Relaxed surfaces of MnGaPt2 (I4/mmm)

Miller indices refer to the conventional cell with roughly a = 4.0 Å, c = 7.3 Å. A slab's termination, or an adsorbate's site, needn't be the most stable one. Unless it was free, the lattice is the bulk crystal's, which may come from another functional.

A (112) slab (5 Ga, 5 Mn and 10 Pt atoms, net moment 22.4 μB), relaxed in r2SCAN:
20
Lattice="4.6164 0 0 0 5.6706 0 0 0 23.2301" pbc="T T F"
Mn 2.239 2.835 6.978
Ga 2.23 0 7.084
Pt 4.552 1.395 7.238
Pt 4.552 4.276 7.238
Ga 0.049 2.835 9.339
Mn 0.049 0 9.416
Pt 2.352 1.419 9.368
Pt 2.352 4.252 9.368
Ga 2.875 0 11.615
Pt 0.567 1.429 11.615
Mn 2.875 2.835 11.615
Pt 0.567 4.242 11.615
Mn 1.084 0 13.814
Pt 3.398 1.419 13.862
Ga 1.085 2.835 13.891
Pt 3.398 4.252 13.862
Pt 1.198 1.395 15.992
Pt 1.198 4.276 15.992
Ga 3.52 0 16.146
Mn 3.511 2.835 16.252

A (213) slab (16 Ga, 16 Mn and 32 Pt atoms, net moment 71.6 μB), relaxed in r2SCAN:
64
Lattice="4.6164 0 0 -1.1336 17.5905 0 0 0 25.8208" pbc="T T F"
Mn -0.536 17.566 7.207
Pt 2.871 1.325 7.706
Ga 0.484 2.73 7.812
Pt -0.262 10.232 7.782
Ga 2.027 11.43 7.837
Pt 2.745 4.037 8.328
Mn 0.406 5.439 8.402
Pt -0.26 12.882 8.351
Mn 2.021 14.22 8.358
Pt -0.318 15.603 8.931
Pt 2.68 6.807 8.998
Ga 0.264 8.126 9.065
Ga 1.93 16.879 9.129
Pt 2.337 9.535 9.621
Pt 0.641 0.791 9.701
Mn 2.943 2.125 10.124
Mn 0.06 10.914 10.14
Pt 0.61 3.527 10.388
Pt 2.319 12.324 10.4
Ga 2.938 4.914 10.71
Ga 0.041 13.689 10.746
Pt 0.618 6.292 11.035
Pt 2.33 15.068 11.055
Mn 2.944 7.677 11.428
Mn 0.059 16.451 11.431
Pt 3.512 0.199 11.87
Pt 0.629 8.982 11.871
Ga 1.159 1.622 12.219
Ga 2.847 10.402 12.156
Pt 3.469 2.972 12.59
Pt 0.542 11.756 12.615
Mn 1.158 4.357 12.894
Mn 2.85 13.13 12.926
Pt 3.467 5.73 13.206
Pt 0.539 14.514 13.23
Ga 2.85 15.865 13.602
Ga 1.161 7.085 13.665
Pt 3.38 8.504 13.95
Pt 0.497 17.287 13.951
Mn 3.95 1.036 14.39
Mn 1.065 9.81 14.393
Pt 1.679 2.418 14.766
Pt 3.391 11.195 14.785
Ga 3.967 3.797 15.075
Ga 1.07 12.573 15.111
Pt 1.689 5.162 15.421
Pt 3.399 13.959 15.432
Mn 3.949 6.573 15.681
Mn 1.065 15.362 15.697
Pt 3.368 16.696 16.119
Pt 1.672 7.952 16.199
Ga 2.079 0.607 16.691
Ga 3.745 9.361 16.756
Pt 1.328 10.68 16.823
Pt 4.326 1.884 16.89
Mn 3.603 12.047 17.419
Mn 1.987 3.267 17.463
Pt 4.269 4.604 17.47
Pt 1.264 13.45 17.492
Ga 1.982 6.056 17.984
Pt -0.346 7.254 18.039
Ga 3.525 14.757 18.009
Pt 1.138 16.161 18.115
Mn 3.411 17.511 18.614

A (114) slab (14 Ga, 14 Mn and 28 Pt atoms, net moment 62.7 μB), relaxed in r2SCAN:
56
Lattice="5.6706 0 0 0 13.48 0 0 0 25.0077" pbc="T T F"
Mn 2.835 2.493 7.247
Ga 0 2.583 7.309
Pt 1.435 11.07 8.148
Pt 4.236 11.07 8.148
Pt 1.421 4.531 8.159
Pt 4.249 4.531 8.159
Mn 2.835 6.714 8.431
Mn 0 13.188 8.456
Ga 2.835 13.122 8.581
Ga 0 6.596 8.681
Pt 1.428 1.744 9.374
Pt 4.242 1.744 9.374
Pt 1.408 8.61 9.49
Pt 4.262 8.61 9.49
Ga 2.835 3.967 10.215
Ga 0 10.788 10.229
Mn 0 3.921 10.267
Mn 2.835 10.748 10.268
Pt 1.427 6.125 10.967
Pt 4.243 6.125 10.967
Pt 1.415 12.919 11.024
Pt 4.255 12.919 11.024
Ga 0 1.56 11.747
Mn 2.835 1.586 11.727
Mn 0 8.289 11.716
Ga 2.835 8.297 11.702
Pt 1.425 3.73 12.504
Pt 4.246 3.73 12.504
Pt 1.407 10.47 12.504
Pt 4.263 10.47 12.504
Ga 0 5.901 13.26
Mn 2.835 5.875 13.281
Ga 2.835 12.643 13.306
Mn 0 12.651 13.291
Pt 1.427 1.335 14.041
Pt 4.243 1.335 14.041
Pt 1.415 8.021 13.984
Pt 4.255 8.021 13.984
Mn 0 3.539 14.741
Mn 2.835 10.192 14.739
Ga 2.835 3.494 14.792
Ga 0 10.152 14.778
Pt 1.408 12.33 15.517
Pt 4.262 12.33 15.517
Pt 1.428 5.716 15.634
Pt 4.242 5.716 15.634
Ga 0 0.864 16.326
Ga 2.835 7.819 16.427
Mn 2.835 0.747 16.576
Mn 0 7.752 16.552
Pt 1.421 2.929 16.848
Pt 4.249 2.929 16.848
Pt 1.435 9.871 16.86
Pt 4.236 9.871 16.86
Ga 0 4.878 17.699
Mn 2.835 4.968 17.761

A (102) slab (8 Ga, 8 Mn and 16 Pt atoms, net moment 35.6 μB), relaxed in r2SCAN:
32
Lattice="4.0097 0 0 0 10.8351 0 0 0 23.7173" pbc="T T F"
Mn 0 8.172 7.065
Pt 0 0.086 7.346
Ga 0 2.669 7.269
Pt 0 5.403 7.395
Ga 2.005 6.583 8.275
Mn 2.005 1.14 8.443
Pt 2.005 9.201 8.4
Pt 2.005 3.741 8.454
Pt 0 7.669 9.799
Ga 0 10.389 9.843
Mn 0 4.973 9.89
Pt 0 2.314 9.989
Pt 2.005 0.687 11.132
Pt 2.005 6.158 11.145
Mn 2.005 8.862 11.093
Ga 2.005 3.45 11.213
Ga 0 7.315 12.504
Mn 0 1.903 12.624
Pt 0 4.607 12.573
Pt 0 10.078 12.585
Pt 2.005 8.451 13.729
Mn 2.005 5.792 13.828
Ga 2.005 0.377 13.874
Pt 2.005 3.096 13.919
Pt 0 1.564 15.318
Pt 0 7.025 15.263
Mn 0 9.625 15.274
Ga 0 4.182 15.443
Pt 2.005 5.363 16.322
Ga 2.005 8.096 16.448
Pt 2.005 10.679 16.371
Mn 2.005 2.594 16.652
